Relaxed structures from a DFT study of SiH2I2 adsorbed on Si/Ti-terminated C54-TiSi2(131) (axes a < b < c)

They can include metastable forms and reference structures, such as a clean host or a free molecule. Learned potentials proposed many of the starting structures, and made any amorphous part.

A slab (H2I2Si49Ti24), relaxed in rev-vdW-DF2 with the first 36 atoms held:
77
Lattice="11.2998 0 0 -0.3276 9.7828 0 0 0 25" pbc="T T F"
Ti 2.534 0.134 6.02
Si -0.004 1.211 6
Si 8.731 2.317 6.04
Ti 6.192 3.394 6.02
Si 3.653 4.472 6
Si 1.088 5.578 6.04
Ti 9.849 6.655 6.02
Si 7.311 7.733 6
Si 4.746 8.839 6.04
Si 6.667 0.95 6.575
Si 4.103 2.057 6.615
Ti 1.564 3.134 6.596
Si 10.325 4.211 6.575
Si 7.76 5.317 6.615
Ti 5.221 6.395 6.596
Si 2.682 7.472 6.575
Si 0.117 8.578 6.615
Ti 8.879 9.656 6.596
Si 4.083 0.167 8.302
Si 1.518 1.274 8.342
Ti 10.279 2.351 8.322
Si 7.74 3.428 8.302
Si 5.175 4.535 8.342
Ti 2.636 5.612 8.322
Si 0.098 6.689 8.302
Si 8.832 7.796 8.342
Ti 6.294 8.873 8.322
Si 8.189 1.013 8.918
Ti 5.651 2.09 8.898
Si 3.112 3.168 8.878
Si 0.547 4.274 8.918
Ti 9.308 5.351 8.898
Si 6.769 6.428 8.878
Si 4.204 7.535 8.918
Ti 1.666 8.612 8.898
Si 10.427 9.69 8.878
Si 0.508 2.385 10.627
Ti 10.364 7.845 10.634
Si 7.844 8.896 10.608
Si 5.601 0.237 10.663
Ti 3.044 1.318 10.665
Si 9.247 3.515 10.687
Ti 6.701 4.591 10.674
Si 4.176 5.661 10.664
Si 1.644 6.774 10.677
Ti 9.728 1.029 11.191
Si 7.215 2.15 11.19
Ti 2.082 4.296 11.175
Si 10.887 5.405 11.178
Ti 5.761 7.563 11.236
Si 0.943 0.005 11.277
Si 4.597 3.264 11.283
Si 8.281 6.509 11.273
Si 3.22 8.668 11.259
Si 4.669 1.252 12.803
Si 0.624 7.818 12.797
Ti 7.161 0.263 12.851
Ti 10.777 3.53 12.882
Si 8.315 4.522 12.92
Si 1.965 2.464 12.962
Si 5.663 5.715 12.976
Si 9.329 8.983 12.966
Ti 3.151 6.862 13.051
Si 3.56 4.296 13.413
Ti 9.853 6.512 13.447
Si 7.343 7.563 13.442
Si 11.23 1.065 13.51
Si 8.758 2.079 13.493
Ti 6.166 3.249 13.525
Si 1.05 5.392 13.455
Ti 2.186 9.777 13.608
Si 4.784 8.809 13.823
H 2.828 1.012 15.317
Si 4.208 0.303 15.687
I 2.105 7.66 15.704
I 5.6 2.543 16.178
H 4.09 0.032 17.152

A slab (H2I2Si49Ti24), relaxed in rev-vdW-DF2 with the first 36 atoms held:
77
Lattice="11.2998 0 0 -0.3276 9.7828 0 0 0 25" pbc="T T F"
Ti 2.534 0.134 6.02
Si -0.004 1.211 6
Si 8.731 2.317 6.04
Ti 6.192 3.394 6.02
Si 3.653 4.472 6
Si 1.088 5.578 6.04
Ti 9.849 6.655 6.02
Si 7.311 7.733 6
Si 4.746 8.839 6.04
Si 6.667 0.95 6.575
Si 4.103 2.057 6.615
Ti 1.564 3.134 6.596
Si 10.325 4.211 6.575
Si 7.76 5.317 6.615
Ti 5.221 6.395 6.596
Si 2.682 7.472 6.575
Si 0.117 8.578 6.615
Ti 8.879 9.656 6.596
Si 4.083 0.167 8.302
Si 1.518 1.274 8.342
Ti 10.279 2.351 8.322
Si 7.74 3.428 8.302
Si 5.175 4.535 8.342
Ti 2.636 5.612 8.322
Si 0.098 6.689 8.302
Si 8.832 7.796 8.342
Ti 6.294 8.873 8.322
Si 8.189 1.013 8.918
Ti 5.651 2.09 8.898
Si 3.112 3.168 8.878
Si 0.547 4.274 8.918
Ti 9.308 5.351 8.898
Si 6.769 6.428 8.878
Si 4.204 7.535 8.918
Ti 1.666 8.612 8.898
Si 10.427 9.69 8.878
Si 0.535 2.394 10.628
Si 4.173 5.649 10.625
Si 5.62 0.247 10.684
Ti 3.053 1.333 10.652
Si 9.266 3.509 10.682
Ti 6.71 4.575 10.685
Si 1.601 6.79 10.692
Ti 10.354 7.859 10.675
Si 7.825 8.911 10.666
Ti 9.759 1.028 11.125
Si 7.224 2.121 11.198
Ti 2.084 4.314 11.218
Si 10.876 5.422 11.185
Ti 5.74 7.548 11.226
Si 3.251 8.664 11.179
Si 4.607 3.268 11.266
Si 8.263 6.513 11.286
Si 0.641 9.776 11.267
Si 4.609 1.319 12.829
Ti 10.819 3.556 12.879
Si 8.342 4.536 12.904
Ti 3.146 6.797 12.889
Si 0.677 7.81 12.937
Ti 7.094 0.348 13.04
Si 2.022 2.464 12.966
Si 5.62 5.701 12.977
Si 9.309 9.041 12.991
Si 11.262 1.06 13.445
Si 8.891 2.071 13.409
Si 7.29 7.566 13.439
Ti 6.217 3.222 13.515
Si 3.596 4.326 13.517
Si 1.072 5.417 13.533
Ti 9.839 6.536 13.456
Si 4.684 8.689 13.522
Ti 2.219 9.777 13.456
H 1.724 9.498 15.288
Si 3.406 0.538 15.729
I 6.404 1.57 15.726
H 3.554 9.425 16.828
I 2.457 2.501 16.964
